Relaxed structures: amorphous Ga24Ge5Se71

A learned potential made each cell by melting and quenching, and DFT then relaxed it at 0 K.

A cell of the glass, with its volume free (Ga24Ge5Se71), relaxed in r2SCAN+rVV10:
100
Lattice="14.1704 0 0 0 14.1704 0 0 0 14.1704" pbc="T T T"
Se 12.574 4.295 0.08
Se 6.152 0.91 0.378
Se 6.07 7.695 0.352
Ga 10.369 4.695 0.585
Ga 13.673 6.271 0.623
Se 11.183 10.991 0.834
Se 11.527 1.016 0.956
Ga 7.47 5.897 1.001
Se 7.585 11.946 1.03
Se 9.526 2.345 1.318
Se 9.012 10.161 1.336
Se 1.407 11.258 1.371
Ga 2.442 13.505 1.397
Se 0.545 0.772 1.565
Se 9.615 6.526 1.849
Se 6.669 3.836 1.876
Se 2.774 7.942 2.251
Ge 5.173 8.149 2.465
Se 3.11 4.206 2.584
Se 11.861 11.992 2.805
Se 4.284 13.847 2.833
Se 13.854 7.006 2.999
Se 5.221 10.428 3.048
Ga 2.839 10.26 3.093
Ga 1.92 6.034 3.543
Ge 5.249 4.628 3.571
Se 7.482 14.044 3.848
Se 12.644 10.259 4.22
Se 11.303 1.039 4.256
Se 13.742 3.628 4.345
Se 5.847 6.817 4.295
Se 10.756 8.823 4.364
Ga 11.947 6.758 4.608
Se 1.058 12.866 4.827
Ga 3.296 13.868 4.988
Ge 9.378 0.147 5.234
Se 1.799 10.644 5.205
Se 10.191 5.096 5.287
Ga 11.71 3.081 5.381
Se 2.248 1.883 5.618
Se 5.73 3.449 5.589
Se 10.065 12.071 5.832
Se 2.4 5.948 5.929
Ga 6.637 13.99 6.075
Ga 0.275 4.814 6.236
Ga 3.554 3.756 6.45
Se 7.93 11.513 6.604
Se 13.088 6.756 6.824
Se 4.606 13.174 6.848
Se 8.37 1.116 7.144
Se 13.733 13.738 7.239
Se 9.036 8.099 7.326
Ga 11.238 5.326 7.517
Se 5.821 8.796 7.625
Ga 1.188 1.231 7.655
Se 11.872 3.008 7.826
Se 10.688 9.425 8.296
Se 0.359 3.514 8.38
Se 7.254 5.066 8.449
Se 1.637 11.285 8.682
Se 2.871 4.215 8.799
Se 3.952 7.982 8.753
Se 8.316 11.707 8.895
Ge 8.414 6.894 9.309
Se 5.652 1.913 9.405
Se 12.656 0.011 9.453
Se 2.411 0.311 9.618
Ga 6.732 9.97 9.554
Se 11.76 12.012 9.653
Se 10.603 5.884 9.838
Se 13.782 8.563 9.765
Ga 3.231 9.998 9.917
Ga 13.917 10.998 10.032
Ga 11.466 8.145 10.261
Se 5.05 11.429 10.337
Ga 3.396 2.387 10.363
Ga 6.479 3.99 10.443
Se 6.808 0.336 10.765
Ga 0.484 0.006 11.119
Se 7.76 8.305 11.062
Se 4.927 5.173 11.745
Se 1.028 5.659 11.741
Se 8.422 3.109 11.815
Ga 0.605 7.957 11.883
Se 0.009 2.074 12.223
Se 2.72 9.172 12.229
Se 14.117 12.067 12.269
Se 3.866 3.207 12.538
Se 10.976 8.558 12.565
Se 11.455 0.78 12.79
Ga 5.627 13.565 12.765
Se 9.416 13.721 12.763
Se 8.732 5.191 12.983
Se 6.654 11.432 13.037
Se 3.191 13.462 13.118
Ga 2.083 11.286 13.185
Ge 8.205 1.399 13.621
Se 13.135 8.481 13.643
Se 1.755 5.984 13.972
Se 1.352 2.306 14.161

A cell of the glass, with its volume free (Ga24Ge5Se71), relaxed in r2SCAN+rVV10:
100
Lattice="14.0609 0 0 0 14.0609 0 0 0 14.0609" pbc="T T T"
Ga 6.793 8.815 0.25
Se 0.017 4.655 0.267
Se 3.432 2.437 0.615
Se 11.31 1.745 0.685
Ga 2.373 4.624 0.701
Ga 0.349 13.109 1.005
Ga 13.716 2.477 1.105
Ga 8.598 5.724 1.243
Se 4.65 8.685 1.233
Se 6.293 4.87 1.369
Se 2.784 13.19 1.562
Se 8.547 8.08 1.719
Se 9.466 12.222 1.863
Se 1.165 9.754 1.961
Se 5.872 0.267 2.055
Se 7.763 1.664 2.079
Se 12.181 7.504 2.134
Ga 10.067 0.398 2.327
Ga 5.018 6.659 2.384
Se 11.318 9.584 2.832
Se 2.928 5.633 2.873
Se 5.897 11.963 3.005
Se 9.786 4.684 3.118
Ge 13.382 10.782 3.138
Se 13.248 13.151 3.09
Ga 2.438 0.938 3.243
Se 0.408 2.121 3.356
Ga 3.443 11.939 3.531
Se 13.956 7.037 3.59
Se 4.429 2.386 3.807
Se 2.526 9.765 3.885
Se 6.789 7.415 4.024
Ga 8.65 2.712 4.198
Se 10.372 1.109 4.561
Se 13.441 5.083 4.743
Ga 8.432 5.724 4.881
Se 3.288 3.866 5.306
Se 2.75 13.479 5.286
Se 13.961 10.432 5.419
Ge 6.46 11.965 5.413
Se 8.158 10.336 5.525
Se 11.625 10.851 5.729
Ga 4.641 0.892 5.779
Se 7.4 3.824 5.856
Se 10.082 7.114 6.023
Se 6.845 0.081 6.15
Se 5.64 7.102 6.152
Se 4.762 10.846 6.645
Se 12.917 2.174 6.727
Se 12.054 12.926 6.794
Ge 6.514 9.186 6.882
Ge 12.693 5.605 7.015
Se 3.607 2.459 7.237
Se 11.377 3.604 7.58
Se 0.982 5.197 7.637
Se 13.208 8.032 7.669
Se 10.017 13.523 7.655
Ga 9.412 7.672 8.221
Se 2.95 8.389 8.375
Se 0.345 1.633 8.635
Se 11.419 9.152 8.798
Se 1.12 11.143 8.803
Se 7.472 8.794 8.985
Se 7.108 1.814 9.061
Se 5.009 5.557 9.298
Ga 0.873 8.024 9.514
Se 9.693 12.016 9.535
Se 7.392 12.117 9.595
Se 3.994 13.402 9.837
Se 9.433 5.83 9.872
Ga 5.582 3.358 9.951
Se 0.877 5.561 10.003
Se 13.557 12.442 9.974
Se 4.109 9.288 10.22
Se 13.176 2.323 10.423
Se 11.754 5.739 10.4
Ge 2.902 11.34 10.405
Se 3.164 2.637 10.586
Ga 3.189 5.055 10.736
Ga 7.215 0.15 10.792
Se 11.495 0.707 10.917
Ga 11.816 8.075 11.024
Se 0.004 8.693 11.695
Ga 14.027 11.188 11.941
Se 5.006 13.817 11.952
Ga 9.02 6.874 12.162
Se 6.663 7.404 12.236
Se 6.465 3.35 12.276
Se 10.097 9.001 12.29
Ga 4.369 2.116 12.565
Se 2.239 11.476 12.638
Se 8.676 0.351 12.694
Se 3.331 6.07 12.961
Ga 12.277 0.199 13.105
Se 6.781 10.901 13.138
Ga 5.677 5.433 13.176
Se 9.797 5.042 13.416
Se 0.529 0.879 13.491
Se 12.627 11.832 13.807
Ga 8.28 12.461 13.916

A cell of the glass, with its volume free (Ga24Ge5Se71), relaxed in r2SCAN+rVV10:
100
Lattice="14.1318 0 0 0 14.1318 0 0 0 14.1318" pbc="T T T"
Se 13.443 5.111 0.304
Se 10.892 10.613 0.269
Se 0.896 1.726 0.453
Se 4.737 0.706 0.551
Se 1.127 13.514 0.636
Se 3.351 10.734 0.723
Se 9.994 7.056 0.821
Se 8.378 13.773 0.798
Se 3.545 4.175 0.953
Se 10.183 3.194 1.208
Ga 7.785 3.962 1.22
Ga 3.319 13.049 1.482
Se 1.883 7.372 1.815
Ga 6.05 7.658 1.849
Ga 9.837 12.071 1.829
Se 8.22 6.277 2.207
Ga 13.788 6.516 2.195
Se 6.248 10.039 2.212
Ga 4.724 2.471 2.313
Ga 1.969 9.764 2.338
Se 12.307 8.567 2.507
Se 8.589 9.896 2.682
Se 13.757 10.498 2.83
Se 6.898 2.872 3.1
Se 12.043 0.622 3.187
Se 5.051 6.264 3.513
Se 4.497 12.84 3.582
Se 2.895 2.383 3.857
Se 10.883 12.807 3.87
Se 13.223 5.315 4.146
Ga 2.955 7.233 4.062
Se 0.9 13.406 4.218
Ge 3.139 0.215 4.701
Ga 12.161 7.333 4.707
Se 2.794 9.666 4.671
Se 7.325 0.145 5.119
Se 9.894 3.173 5.073
Ga 8.613 9.295 5.052
Ga 0.441 10.175 5.171
Ge 11.628 1.611 5.356
Se 9.857 7.109 5.485
Se 1.905 6.008 5.837
Se 13.837 2.321 5.916
Se 6.572 8.569 5.982
Se 9.731 11.075 6.087
Se 0.053 12.351 6.134
Se 13.304 8.551 6.419
Ga 8.798 1.521 6.488
Se 5.964 13.148 6.607
Se 4.81 4.353 6.745
Se 4.126 0.511 6.907
Se 7.161 4.576 6.895
Se 10.791 0.225 7.067
Se 3.718 6.399 7.306
Ga 11.322 9.832 7.262
Se 3.799 11.026 7.84
Se 10.163 7.689 7.925
Ge 13.358 2.948 8.115
Ga 7.647 8.264 8.054
Se 7.532 2.683 8.218
Se 1.547 10.841 8.396
Se 1.654 0.267 8.676
Se 11.249 3.718 8.672
Se 1.11 4.182 8.708
Se 12.374 11.31 8.745
Se 7.513 10.362 9.247
Se 13.383 0.76 9.317
Se 6.67 6.398 9.275
Se 1.964 8.767 9.514
Se 6.29 13.675 9.659
Ga 4.373 12.273 9.888
Se 14.08 7.825 10.075
Ga 12.691 9.79 10.538
Se 10.663 8.468 10.835
Se 2.547 13.878 10.758
Ga 11.297 3.051 11.003
Ga 1.154 3.471 10.964
Ga 9.221 10.298 11.031
Ga 6.218 9.637 11.209
Se 9.966 12.607 11.167
Se 3.445 2.402 11.276
Se 3.793 4.996 11.39
Se 13.598 1.779 11.543
Se 6.805 7.277 11.503
Se 4.059 10.507 11.488
Se 9.407 1.761 11.571
Se 11.072 5.267 11.787
Se 6.237 0.008 11.989
Se 13.688 11.288 12.139
Se 1.618 5.344 12.396
Ga 7.964 12.724 12.749
Ge 11.669 12.21 12.895
Se 7.747 10.308 13.001
Se 7.082 3.951 13.118
Ga 5.095 5.119 13.524
Ga 3.075 2.195 13.749
Ga 9.992 1.209 13.789
Se 5.07 7.507 13.771
Se 12.078 0.083 14.039
Ge 11.096 5.066 14.099

A cell of the glass, with its volume free (Ga24Ge5Se71), relaxed in r2SCAN+rVV10:
100
Lattice="14.0618 0 0 0 14.0618 0 0 0 14.0618" pbc="T T T"
Se 8.93 3.867 0.108
Ga 7.17 2.272 0.238
Se 6.684 6.631 0.549
Se 2.318 10.425 0.617
Se 7.87 0.08 0.887
Se 12.137 3.827 1.39
Se 11.992 7.842 1.486
Se 3.778 2.336 1.6
Se 1.465 5.451 1.552
Ga 0.475 3.277 1.659
Se 3.594 8.809 1.814
Se 13.252 13.138 1.978
Ga 13.277 5.915 2.118
Se 5.932 2.856 2.473
Se 7.163 7.79 2.626
Se 13.489 9.308 2.592
Ga 6.604 0.515 2.78
Se 5.019 12.628 2.772
Se 10.864 1.276 2.992
Ga 12.224 11.323 3.204
Se 9.895 11.388 3.318
Se 2.719 13.02 3.284
Ga 2.829 1.343 3.563
Se 9.363 2.951 3.589
Se 8.974 6.451 3.676
Se 0.553 2.121 3.881
Se 5.374 6.975 3.929
Ga 9.889 13.562 4.256
Se 12.899 5.674 4.522
Se 10.352 8.068 4.495
Se 2.767 5.319 4.923
Se 7.567 0.117 4.984
Ga 6.159 12.169 5.016
Se 7.269 10.05 5.05
Ga 0.57 4.202 5.166
Se 13.982 8.367 5.239
Se 13.413 12.256 5.222
Se 10.277 3.836 5.587
Se 4.127 1.549 5.705
Se 0.857 10.506 5.719
Se 6.644 4.455 5.851
Ga 6.016 8.178 6.058
Ga 4.334 3.931 6.186
Se 4.138 12.175 6.28
Se 11.389 13.855 6.257
Ga 9.164 8.976 6.422
Se 2.296 0.853 7.044
Ga 2.785 6.523 7.074
Se 3.961 8.539 7.164
Se 9.484 2.485 7.278
Se 11.094 10.082 7.256
Se 13.875 3.574 7.443
Se 7.752 7.458 7.531
Se 0.666 7.564 7.592
Ga 10.426 12.272 7.789
Se 7.368 3.507 7.872
Se 8.153 12.938 8.048
Ga 1.888 2.763 8.461
Se 3.614 4.524 8.452
Ge 4.655 12.353 8.525
Ga 13.609 5.678 8.63
Se 11.361 6.295 8.921
Se 5.149 0.566 9.29
Se 2.332 12.241 9.437
Se 5.704 10.546 9.572
Ge 7.796 11.572 9.912
Se 11.503 12.904 10.002
Se 12.873 9.489 10.227
Se 8.784 1.933 10.446
Se 1.077 5.692 10.537
Se 9.037 9.687 10.471
Se 1.529 1.917 10.63
Se 5.492 7.236 10.589
Ga 3.134 0.218 10.808
Se 2.646 10.247 10.79
Se 8.888 5.879 10.89
Ga 11.908 7.271 11
Ga 6.679 0.864 11.235
Ga 11.009 10.823 11.168
Se 11.979 3.566 11.331
Ga 9.957 0.062 11.397
Se 6.662 5.378 11.527
Ge 0.413 10.132 11.881
Ga 9.693 3.681 11.959
Se 7.837 12.866 11.965
Se 3.752 7.329 12.175
Se 13.753 6.376 12.333
Se 5.545 2.46 12.54
Se 10.096 7.172 12.57
Se 0.349 12.41 12.551
Ga 3.879 11.194 12.917
Se 4 13.532 12.867
Se 6.022 10.235 13.289
Ga 12.705 2.625 13.37
Se 0.89 8.41 13.424
Se 11.093 0.564 13.483
Se 10.975 10.854 13.564
Se 0.769 1.733 13.934
Ge 12.428 12.653 13.903
Ge 5.018 8.262 14.02

A cell of the glass, with its volume free (Ga24Ge5Se71), relaxed in r2SCAN+rVV10:
100
Lattice="14.1475 0 0 0 14.1475 0 0 0 14.1475" pbc="T T T"
Ga 12.619 2.62 0.016
Se 10.812 4.328 0.001
Se 3.64 7.45 0.134
Se 11.808 0.207 0.277
Se 13.94 13.366 0.592
Se 2.436 5.525 0.734
Se 12.21 8.874 0.689
Se 2.072 10.635 0.775
Se 8.775 0.816 0.878
Se 5.796 6.863 0.916
Ga 8.836 3.218 0.966
Se 7.769 11.068 1.219
Se 0.263 3.041 1.465
Ga 4.37 10.711 1.645
Se 14.031 7.734 1.678
Se 3.895 13.054 1.919
Se 10.404 8.523 2.11
Se 10.551 0.543 2.346
Se 1.181 9.416 2.614
Se 5.585 0.401 2.653
Se 8.056 3.89 3.064
Se 4.732 9.202 3.474
Se 11.947 12.013 3.542
Se 11.998 5.27 3.607
Ga 13.516 3.441 3.657
Ge 10.743 10.003 4
Se 2.026 0.897 4.092
Ga 9.916 4.54 4.414
Se 8.451 10.328 4.479
Se 14.074 11.574 4.46
Se 1.76 3.89 4.579
Ga 4.285 0.567 4.675
Se 1.724 6.38 4.749
Se 5.323 4.892 4.779
Se 8.501 0.228 5.006
Se 12.807 1.496 4.961
Se 8.688 6.761 4.965
Se 3.564 10.508 5.01
Se 5.156 12.289 4.954
Se 11.821 9.009 5.828
Ga 8.569 12.196 5.924
Ga 0.692 0.45 5.999
Ge 3.682 6.109 6.036
Ge 6.709 6.172 6.178
Se 9.764 3.207 6.484
Se 5.069 1.804 6.594
Se 5.152 7.892 6.696
Ga 9.882 7.98 6.698
Se 14.085 12.428 6.661
Ga 7.087 0.501 6.92
Ga 12.108 2.653 7.015
Ga 1.344 3.747 7.074
Se 6.336 12.203 7.071
Se 13.368 4.593 7.513
Se 10.26 12.059 7.697
Se 8.045 8.935 7.99
Se 1.414 1.535 8.072
Se 3.11 5.044 8.08
Se 10.949 6.541 8.282
Se 7.115 5.182 8.422
Ga 9.514 4.59 8.455
Se 12.183 0.88 8.597
Ga 3.769 1.157 8.636
Se 1.333 7.881 8.655
Se 1.999 10.106 8.804
Ga 9.985 0.06 8.982
Se 7.872 1.096 9.023
Se 12.76 9.749 9.328
Ga 9.155 10.653 9.28
Se 4.008 13.075 9.346
Ga 7.28 7.301 9.711
Se 4.646 2.718 10.229
Se 10.372 3.418 10.324
Se 7.219 11.272 10.46
Ga 10.736 7.334 10.563
Ge 13.985 8.087 10.593
Se 0.245 12.65 10.717
Se 5.346 8.109 10.798
Se 10.913 9.791 10.82
Se 4.815 5.84 11.137
Ga 1.707 10.827 11.198
Se 10.287 13.596 11.324
Se 0.946 3.694 11.388
Se 12.702 6.317 11.403
Se 8.709 6.866 11.743
Ga 4.412 13.306 11.669
Se 13.481 2.053 11.898
Ga 3.033 2.702 11.981
Ge 8.194 12.762 11.99
Ga 9.329 4.474 12.105
Se 3.82 11.079 12.304
Se 0.882 8.961 12.445
Ga 0.612 14.088 12.552
Se 6.415 14.026 12.841
Se 2.897 0.548 13.057
Se 7.354 3.48 13.116
Ga 5.702 5.266 13.294
Se 9.375 11.491 13.744
Se 3.876 3.762 14.113
Se 6.052 10.196 14.071

A cell of the glass, with its volume free (Ga24Ge5Se71), relaxed in r2SCAN+rVV10:
100
Lattice="14.1229 0 0 0 14.1229 0 0 0 14.1229" pbc="T T T"
Se 14.121 0.096 0.22
Se 8.933 5.133 0.15
Ga 13.091 6.591 0.18
Se 12.425 11.377 0.193
Se 4.418 13.812 0.352
Se 0.2 2.419 0.476
Se 2.328 10.903 0.505
Se 7.806 7.127 0.62
Ga 5.647 6.015 0.682
Se 7.726 1.941 0.823
Se 2.418 3.15 0.753
Se 0.499 8.057 1.334
Se 7.962 12.085 1.284
Ge 6.498 -0.001 1.379
Se 4.019 7.569 1.579
Se 12.427 4.884 1.713
Ga 13.11 9.832 1.853
Se 5.651 4.055 2.145
Se 9.748 13.089 2.486
Se 11.108 8.569 2.662
Ga 2.591 2.974 3.152
Se 4.555 10.994 3.222
Se 2.627 0.375 3.309
Se 12.779 0.339 3.514
Ga 12.215 6.454 3.457
Se 7.132 8.087 3.733
Se 6.263 0.468 3.757
Se 0.102 10.859 3.786
Se 9.22 4.461 3.939
Se 4.253 4.449 3.986
Ga 4.391 13.042 4.367
Ga 8.406 13.476 4.436
Ge 0.663 0.934 4.614
Se 0.69 3.258 4.624
Ga 6.098 9.975 4.683
Se 0.031 7.106 4.874
Se 10.855 9.297 4.911
Ga 12.982 12.611 4.982
Se 10.55 5.904 5.149
Ga 13.227 9.284 5.354
Se 9.352 1.201 5.616
Se 7.504 4.345 5.558
Ga 6.984 6.724 5.621
Se 7.914 11.415 5.626
Se 4.63 6.88 6.441
Se 0.868 13.403 6.384
Se 11.349 12.13 6.63
Se 4.198 12.356 6.696
Se 4.791 9.236 6.84
Ge 10.801 0.255 7.205
Se 12.471 1.907 7.341
Se 3.146 2.18 7.323
Ga 0.151 6.885 7.409
Se 8.373 7.682 7.388
Ga 6.618 12.452 7.414
Se 13.835 10.198 7.517
Se 1.427 4.925 7.709
Se 6.671 0.657 7.841
Se 1.545 8.779 7.941
Ga 4.372 0.281 8.08
Ga 0 0.537 8.325
Se 10.227 4.392 8.253
Ga 6.669 9.057 8.449
Se 6.271 4.135 8.51
Se 12.268 7.65 8.53
Ga 8.182 5.547 8.621
Ga 4.788 5.93 8.786
Se 1.773 1.95 9.237
Se 7.156 11.144 9.316
Se 9.683 14.023 9.259
Se 2.58 5.699 9.631
Se 11.377 5.834 9.717
Se 2.999 13.906 10.053
Se 13.404 13.089 10.196
Se 5.914 7.593 10.358
Ga 11.394 0.296 10.828
Se 8.126 6.763 10.799
Se 10.868 10.52 10.878
Se 12.375 2.479 10.971
Se 3.737 11.513 11.002
Se 8.676 2.97 11.152
Se 0.241 9.635 11.352
Se 7.051 13.513 11.673
Se 3.1 8.246 12.029
Se 0.813 13.747 12.109
Se 0.181 5.891 12.243
Se 8.957 10.084 12.183
Se 10.766 3.528 12.287
Ga 7.542 4.86 12.35
Ga 1.681 11.302 12.344
Ge 12.336 9.757 12.579
Se 5.24 4.824 12.714
Ga 8.285 1.192 12.789
Ga 5.2 12.293 12.787
Ga 8.765 12.288 12.933
Se 10.432 14.051 13.065
Se 2.128 6.543 13.31
Se 11.25 7.782 13.365
Se 6.078 10.18 13.6
Ge 3.968 9.264 14.1
